Relaxed structures: Fm-3m MgS(100) on F-43m InAs(110)

6 cells of MgS(100) on 3 of InAs(110), with [011] along [1-1-2]; the film is strained by +1.8% and −4.0% in the plane and +0.8% along its normal. The learned potential PET-MAD placed the film on the substrate, for up to three pairs of terminations. DFT then relaxed up to 6 Å on each side of the interface, with the rest of the substrate held and the rest of the film rigid, and the same atoms of each slab alone.

The interface (33 As, 33 In, 42 Mg and 42 S atoms), relaxed in r2SCAN+rVV10:
150
Lattice="4.3047 6.0877 0 -8.6093 6.0877 0 0 0 53.76" pbc="T T F"
As -2.147 1.722 6.575
As -6.452 7.81 6.575
As -2.147 7.81 6.575
In 0.003 0.433 7.307
In -4.302 6.521 7.307
In 0.003 6.521 7.307
In -2.143 3.034 8.886
In -6.447 9.122 8.886
In -2.143 9.122 8.886
As -4.296 4.554 9.009
As 0.009 4.554 9.009
As -4.296 10.642 9.009
As -2.148 1.553 11.102
As -6.453 7.641 11.102
As -2.148 7.641 11.102
In 0.003 0.021 11.161
In -4.301 6.109 11.161
In 0.003 6.109 11.161
In -2.152 3.044 13.278
In 2.152 3.044 13.278
As -4.305 4.566 13.278
As 0 4.566 13.278
In -2.152 9.132 13.278
As -4.305 10.653 13.278
In 0 0 15.43
As -2.152 1.522 15.43
In -4.305 6.088 15.43
In 0 6.088 15.43
As -6.457 7.61 15.43
As -2.152 7.61 15.43
In -2.152 3.044 17.583
In 2.152 3.044 17.583
As -4.305 4.566 17.583
As 0 4.566 17.583
In -2.152 9.132 17.583
As -4.305 10.653 17.583
In 0 0 19.735
As -2.152 1.522 19.735
In -4.305 6.088 19.735
In 0 6.088 19.735
As -6.457 7.61 19.735
As -2.152 7.61 19.735
In -2.152 3.044 21.887
In 2.152 3.044 21.887
As -4.305 4.566 21.887
As 0 4.566 21.887
In -2.152 9.132 21.887
As -4.305 10.653 21.887
In -0.001 0.032 24.005
As -2.169 1.535 24.044
In -4.309 6.112 24.009
In -0.007 6.079 24.029
As -2.146 7.625 24.031
As -6.456 7.65 24.069
As -4.3 10.65 26.134
As -0.045 4.514 26.167
As -4.314 4.569 26.157
In -2.161 9.118 26.215
In -2.205 2.994 26.26
In 2.15 3.067 26.273
In -0.001 0.392 27.899
In -4.299 6.503 27.906
In -0.042 6.458 27.905
As -2.174 1.655 28.53
As -6.455 7.795 28.529
As -2.14 7.854 28.511
S -5.933 5.382 31.34
S -3.073 3.417 31.45
S 1.961 4.431 31.373
S -0.896 6.38 31.382
Mg -6.298 7.968 31.446
S -0.185 1.325 31.451
Mg 1.617 6.966 31.542
S -3.802 8.439 31.486
Mg -1.293 8.94 31.499
Mg -0.551 3.858 31.612
Mg -4.144 10.961 31.649
Mg -3.425 5.917 31.655
Mg 1.955 4.388 34.032
Mg -5.932 5.407 34.034
Mg -0.186 1.347 34.074
Mg -3.078 3.37 34.058
S -0.552 3.886 34.11
S -3.419 5.912 34.129
Mg -0.897 6.425 34.064
S 1.601 6.927 34.093
S -6.299 7.938 34.07
Mg -3.795 8.445 34.076
S -1.277 8.951 34.075
S -4.137 10.987 34.125
S -0.195 1.346 36.702
S -3.065 3.376 36.702
Mg -0.554 3.883 36.702
S 1.957 4.39 36.702
S -5.935 5.405 36.702
Mg -3.424 5.912 36.702
S -0.913 6.42 36.702
Mg 1.599 6.927 36.702
Mg -6.293 7.941 36.702
S -3.782 8.449 36.702
Mg -1.271 8.956 36.702
Mg -4.141 10.985 36.702
Mg -0.195 1.346 39.313
Mg -3.065 3.376 39.313
S -0.554 3.883 39.313
Mg 1.957 4.39 39.313
Mg -5.935 5.405 39.313
S -3.424 5.912 39.313
Mg -0.913 6.42 39.313
S 1.599 6.927 39.313
S -6.293 7.941 39.313
Mg -3.782 8.449 39.313
S -1.271 8.956 39.313
S -4.141 10.985 39.313
S -0.195 1.346 41.925
S -3.065 3.376 41.925
Mg -0.554 3.883 41.925
S 1.957 4.39 41.925
S -5.935 5.405 41.925
Mg -3.424 5.912 41.925
S -0.913 6.42 41.925
Mg 1.599 6.927 41.925
Mg -6.293 7.941 41.925
S -3.782 8.449 41.925
Mg -1.271 8.956 41.925
Mg -4.141 10.985 41.925
S -0.554 3.882 44.504
S -3.424 5.911 44.504
S 1.598 6.926 44.504
S -6.293 7.941 44.504
S -1.271 8.955 44.504
S -4.141 10.984 44.504
Mg -0.195 1.347 44.588
Mg -3.065 3.376 44.588
Mg 1.957 4.391 44.588
Mg -5.935 5.405 44.588
Mg -0.913 6.42 44.588
Mg -3.782 8.449 44.588
Mg -0.555 3.885 47.023
Mg -3.425 5.914 47.023
Mg 1.597 6.929 47.023
Mg -6.295 7.944 47.023
Mg -1.273 8.958 47.023
Mg -4.143 10.987 47.023
S -0.196 1.346 47.211
S -3.066 3.375 47.211
S 1.957 4.39 47.211
S -5.935 5.404 47.211
S -0.913 6.419 47.211
S -3.783 8.448 47.211

The strained slab of Fm-3m MgS(100) alone (42 Mg and 42 S atoms), relaxed in r2SCAN+rVV10:
84
Lattice="4.3047 6.0877 0 -8.6093 6.0877 0 0 0 28.8" pbc="T T F"
S -0.202 1.35 6.487
S -3.072 3.379 6.487
S 1.95 4.394 6.487
S -5.941 5.408 6.487
S -0.919 6.423 6.487
S -3.789 8.453 6.487
Mg -0.561 3.887 6.681
Mg -3.43 5.917 6.681
Mg 1.592 6.931 6.681
Mg -6.3 7.946 6.681
Mg -1.278 8.96 6.681
Mg -4.148 10.99 6.681
Mg -0.201 1.351 9.129
Mg -3.071 3.38 9.129
Mg 1.951 4.395 9.129
Mg -5.941 5.409 9.129
Mg -0.919 6.424 9.129
Mg -3.789 8.453 9.129
S -0.56 3.887 9.195
S -3.43 5.916 9.195
S 1.592 6.931 9.195
S -6.3 7.946 9.195
S -1.278 8.96 9.195
S -4.147 10.989 9.195
S -0.201 1.351 11.789
S -3.071 3.381 11.789
Mg -0.56 3.888 11.789
S 1.951 4.395 11.789
S -5.94 5.41 11.789
Mg -3.429 5.917 11.789
S -0.918 6.424 11.789
Mg 1.593 6.932 11.789
Mg -6.299 7.946 11.789
S -3.788 8.454 11.789
Mg -1.277 8.961 11.789
Mg -4.147 10.99 11.789
Mg -0.201 1.351 14.4
Mg -3.071 3.381 14.4
S -0.56 3.888 14.4
Mg 1.951 4.395 14.4
Mg -5.94 5.41 14.4
S -3.429 5.917 14.4
Mg -0.918 6.424 14.4
S 1.593 6.932 14.4
S -6.299 7.946 14.4
Mg -3.788 8.454 14.4
S -1.277 8.961 14.4
S -4.147 10.99 14.4
S -0.201 1.351 17.012
S -3.071 3.381 17.012
Mg -0.56 3.888 17.012
S 1.951 4.395 17.012
S -5.94 5.41 17.012
Mg -3.429 5.917 17.012
S -0.918 6.424 17.012
Mg 1.593 6.932 17.012
Mg -6.299 7.946 17.012
S -3.788 8.454 17.012
Mg -1.277 8.961 17.012
Mg -4.147 10.99 17.012
S -0.56 3.887 19.591
S -3.43 5.916 19.591
S 1.592 6.931 19.591
S -6.299 7.945 19.591
S -1.277 8.96 19.591
S -4.147 10.989 19.591
Mg -0.201 1.352 19.675
Mg -3.071 3.381 19.675
Mg 1.951 4.396 19.675
Mg -5.941 5.41 19.675
Mg -0.919 6.425 19.675
Mg -3.788 8.454 19.675
Mg -0.561 3.89 22.11
Mg -3.431 5.919 22.11
Mg 1.591 6.934 22.11
Mg -6.301 7.948 22.11
Mg -1.279 8.963 22.11
Mg -4.149 10.992 22.11
S -0.202 1.351 22.298
S -3.071 3.38 22.298
S 1.951 4.394 22.298
S -5.941 5.409 22.298
S -0.919 6.424 22.298
S -3.789 8.453 22.298
